Relaxed structures from a DFT study of the reaction Si-H + H2O → Si-OH + H2 of one molecule with one Si-H bond in hydrogenated amorphous silicon nitride (SiN:H) with 20% H (modelled as Si44N62H26)

They can include metastable forms, forms that only their symmetry keeps from distorting, and reference structures, such as a clean host or a free molecule. Many lattices were held, and may come from another functional. Learned potentials proposed many of the starting structures, and made any amorphous part.

A cell of the film after the reaction, with the volatile product taken out (26 H, 62 N, 1 O and 44 Si atoms), relaxed in r2SCAN+rVV10:
133
Lattice="10.9457 0.0126 0.1342 0.0137 10.8447 -0.291 0.1327 -0.2902 11.6509" pbc="T T T"
N 7.564 4.124 -0.016
Si 1.989 7.375 -0.009
N 9.832 9.159 0.035
Si 4.687 0.717 0.104
N 3.485 6.415 0.214
N 4.417 3.982 0.274
N 9.378 6.396 0.362
N 6.444 6.52 0.41
H 1.864 2.758 0.549
N 0.882 3.077 0.481
Si 6.054 3.304 0.566
H 7.938 10.805 0.698
Si 7.877 5.613 0.819
Si 10.092 7.826 1.128
Si 10.957 1.681 1.176
N 4.971 8.669 1.217
N 1.113 0.314 1.294
N 0.897 7.49 1.315
Si 3.742 5.207 1.421
H 1.675 4.229 1.625
N 4.572 0.547 1.814
Si 5.795 7.29 1.821
H 3.129 2.61 1.99
N 2.333 4.757 2.232
N 5.765 3.169 2.349
Si 4.354 9.871 2.312
H 9.02 2.122 2.429
H 9.348 7.949 2.375
H 7.432 8.73 2.427
N 7.668 5.244 2.506
N 4.96 5.87 2.521
N 10.019 2.015 2.62
Si 4.343 2.102 2.6
N 2.72 9.44 2.631
Si 1.429 10.586 2.579
Si 1.534 8.115 2.819
N 6.871 8.047 2.948
H 8.501 4.96 3.02
N 0.343 9.333 3.095
Si 6.13 4.71 3.152
H 0.086 4.963 3.504
Si 1.559 5.08 3.705
N 1.192 1.114 3.861
N 5.126 10.065 3.864
N 1.877 6.826 3.958
Si 10.412 1.408 4.199
N 3.903 1.789 4.244
H 9.42 7.369 4.333
Si 6.164 8.778 4.336
N 9.252 0.086 4.47
Si 10.296 9.554 4.549
H 4.608 7.065 4.609
Si 2.271 2.06 4.884
N 1.937 3.814 4.907
N 6.155 4.636 4.904
H 1.929 7.181 4.914
Si 5.082 0.764 4.983
N 6.64 1.492 4.99
N 9.593 8.093 5.025
N 5.424 7.42 5.12
N 7.252 9.487 5.434
Si 7.85 0.279 5.511
H 8.801 4.265 5.572
Si 6.692 3.138 5.687
H 1.272 3.923 5.682
N 8.354 3.38 5.789
N 0.225 9.985 5.824
N 10.607 1.96 5.852
Si 6.237 6.138 5.928
H 3.005 9.581 5.955
Si 8.339 8.296 6.163
N 2.055 1.247 6.489
H 0.226 9.256 6.532
N 4.66 0.74 6.62
N 7.788 6.711 6.553
Si 0.419 0.723 6.715
Si 9.269 2.375 6.798
O 9.985 5.33 6.821
H 5.26 8.845 6.854
Si 3.166 0.018 6.961
N 8.357 0.873 7.061
N 6.006 3.139 7.32
H 10.801 5.145 7.316
H 2.874 6.393 7.287
N 5.493 5.871 7.442
N 8.843 9.012 7.625
Si 8.79 5.916 7.812
Si 5.184 1.766 7.93
N 5.151 8.685 7.851
H 9.762 3.007 8.011
H 1.042 5.213 8.072
Si 8.93 -0.186 8.344
Si 6.177 4.582 8.325
N 3.045 6.638 8.267
N 10.524 0.485 8.407
Si 4.718 7.126 8.389
H 8.413 8.545 8.426
H 7.718 2.341 8.5
N 3.274 -0.187 8.667
N 6.008 0.549 8.817
N 7.856 4.814 8.764
Si 4.944 10.086 8.801
H 10.177 7.536 8.858
N 4.028 2.378 9.114
N 9.63 6.714 9.103
Si 1.932 5.687 9.152
H 1.46 9.534 9.214
N 7.928 2.29 9.49
Si 2.875 1.213 9.6
N 1.289 1.888 9.599
N 8.291 10.52 9.738
Si 0.16 0.639 9.85
N 5.281 4.678 9.768
N 1.002 10.039 9.971
Si 7.084 0.941 10.081
Si 8.51 3.746 10.066
N 2.342 4.276 10.073
N 5.072 7.319 10.052
Si 3.978 3.691 10.213
N 10.285 4.146 10.232
N 1.025 6.531 10.373
Si 0.907 3.328 10.465
Si 10.328 5.907 10.483
N 5.203 9.888 10.511
Si 5.245 5.928 10.967
H 10.777 8.931 11.046
N 3.201 0.714 11.217
Si 4.563 8.487 11.207
N 2.836 8.651 11.306
Si 2.103 10.218 11.292
Si 9.087 10.313 11.292
N 10.15 0.877 11.451
N 6.164 1.472 11.459
